Relaxed structures: Fm-3m Li2Te(111) on Fm-3m Na2Te(111)

4 cells of Li2Te(111) on 3 of Na2Te(111), with [1-10] along [1-21]; the film is strained by −3.5% and −3.5% in the plane and +1.7% along its normal. The learned potential PET-MAD placed the film on the substrate, for up to three pairs of terminations. DFT then relaxed up to 6 Å on each side of the interface, with the rest of the substrate held and the rest of the film rigid, and the same atoms of each slab alone.

The interface (40 Li, 30 Na and 35 Te atoms), relaxed in r2SCAN+rVV10:
105
Lattice="0 8.8469 0 -7.6616 -4.4234 0 0 0 50.4" pbc="T T F"
Na -5.106 -2.946 6.546
Na -7.659 1.477 6.546
Na -2.552 1.477 6.546
Te -7.657 -1.472 7.416
Te -2.55 -1.472 7.416
Te -5.104 2.951 7.416
Na -7.655 -4.418 8.516
Na -5.101 0.006 8.516
Na -2.547 4.429 8.516
Na -5.112 2.946 10.578
Na -0.004 2.945 10.578
Na -2.558 7.369 10.578
Te -5.108 0 11.627
Te 0 0 11.627
Te -2.554 4.423 11.627
Na -5.108 -2.949 12.669
Na -2.554 1.475 12.669
Na 0 5.898 12.669
Na -5.108 0 14.755
Na 0 0 14.755
Na -2.554 4.423 14.755
Te -5.108 -2.949 15.797
Te -2.554 1.475 15.797
Te 0 5.898 15.797
Na -2.554 -1.475 16.84
Na -5.108 2.949 16.84
Na 0 2.949 16.84
Na -5.108 -2.949 18.925
Na -2.554 1.475 18.925
Na 0 5.898 18.925
Te -2.554 -1.474 19.968
Te -5.108 2.949 19.968
Te 0 2.949 19.968
Na -5.133 -0.019 20.999
Na -7.632 4.411 20.999
Na -2.557 4.456 20.999
Na -2.538 -1.372 23.084
Na -5.031 2.89 23.084
Na -0.093 2.919 23.083
Te -5.161 -0.025 24.114
Te -7.609 4.396 24.113
Te -2.552 4.487 24.114
Na -5.107 -2.946 24.739
Na -0.001 5.902 24.998
Na -2.553 1.479 25.685
Li -6.147 -0.641 26.811
Li -6.592 3.847 26.81
Li -2.594 5.635 26.812
Te -5.111 -2.951 27.852
Te -1.397 -0.806 27.983
Te -5.108 1.607 27.985
Te -1.166 3.614 27.987
Li -7.531 -3.037 28.894
Li -3.975 -0.811 28.891
Li -2.559 1.469 28.913
Li -3.824 3.844 28.894
Li -0.003 5.898 28.979
Li -5.112 -2.951 30.723
Li -5.171 1.513 30.749
Li -1.287 8.036 30.748
Li -1.217 3.715 30.751
Te -3.849 -0.719 31.713
Te -0.012 1.451 31.715
Te -3.811 3.69 31.715
Te -0.003 5.898 31.798
Li -6.387 -0.736 32.728
Li -2.557 1.476 32.728
Li -6.387 3.688 32.728
Li -2.557 5.9 32.728
Li -3.831 -0.735 34.564
Li -0.001 1.476 34.564
Li -3.831 3.688 34.564
Li -0.001 5.9 34.564
Te -6.386 -0.736 35.549
Te -2.555 1.476 35.549
Te -6.386 3.687 35.549
Te -2.555 5.899 35.549
Li -5.11 -2.947 36.533
Li -1.28 -0.736 36.533
Li -5.11 1.476 36.533
Li -1.28 3.688 36.533
Li -6.385 -0.735 38.369
Li -2.554 1.476 38.369
Li -6.385 3.688 38.369
Li -2.554 5.9 38.369
Te -5.109 -2.948 39.354
Te -1.278 -0.736 39.354
Te -5.109 1.476 39.354
Te -1.278 3.687 39.354
Li -3.834 -0.737 40.335
Li -0.003 1.475 40.335
Li -3.834 3.687 40.335
Li -0.003 5.899 40.335
Li -5.103 -2.946 42.138
Li -1.272 -0.734 42.138
Li -5.103 1.477 42.138
Li -1.272 3.689 42.138
Te -7.659 -2.95 43.156
Te -3.828 -0.738 43.156
Te -7.659 1.474 43.156
Te -3.828 3.685 43.156
Li -6.381 -0.737 43.916
Li -2.551 1.474 43.916
Li -6.381 3.686 43.916
Li -2.551 5.898 43.916

The strained slab of Fm-3m Li2Te(111) alone (40 Li and 20 Te atoms), relaxed in r2SCAN+rVV10:
60
Lattice="0 8.8469 0 -7.6616 -4.4234 0 0 0 30.24" pbc="T T F"
Li -6.387 -0.734 6.766
Li -2.556 1.478 6.766
Li -6.387 3.689 6.766
Li -2.556 5.901 6.766
Te -5.11 -2.947 7.529
Te -1.279 -0.735 7.529
Te -5.11 1.476 7.529
Te -1.279 3.688 7.529
Li -3.833 -0.737 8.545
Li -0.002 1.475 8.545
Li -3.833 3.687 8.545
Li -0.002 5.898 8.545
Li -5.112 -2.948 10.344
Li -1.282 -0.737 10.344
Li -5.112 1.475 10.344
Li -1.282 3.687 10.344
Te -3.836 -0.738 11.333
Te -0.005 1.474 11.333
Te -3.836 3.685 11.333
Te -0.005 5.897 11.333
Li -6.39 -0.739 12.285
Li -2.559 1.473 12.285
Li -6.39 3.685 12.285
Li -2.559 5.896 12.285
Li -3.834 -0.738 14.121
Li -0.003 1.473 14.121
Li -3.834 3.685 14.121
Li -0.003 5.897 14.121
Te -6.388 -0.739 15.106
Te -2.558 1.472 15.106
Te -6.388 3.684 15.106
Te -2.558 5.896 15.106
Li -5.113 -2.95 16.09
Li -1.282 -0.739 16.09
Li -5.113 1.473 16.09
Li -1.282 3.685 16.09
Li -6.388 -0.739 17.926
Li -2.557 1.473 17.926
Li -6.388 3.685 17.926
Li -2.557 5.897 17.926
Te -5.112 -2.951 18.911
Te -1.281 -0.739 18.911
Te -5.112 1.472 18.911
Te -1.281 3.684 18.911
Li -3.836 -0.74 19.893
Li -0.005 1.472 19.893
Li -3.836 3.683 19.893
Li -0.005 5.895 19.893
Li -5.105 1.474 21.695
Li -1.274 3.686 21.695
Li -5.105 5.897 21.695
Li -1.274 8.109 21.695
Te -3.831 -0.742 22.713
Te 0 1.47 22.713
Te -3.831 3.682 22.713
Te 0 5.894 22.713
Li -6.384 -0.741 23.474
Li -2.553 1.471 23.474
Li -6.384 3.683 23.474
Li -2.553 5.894 23.474
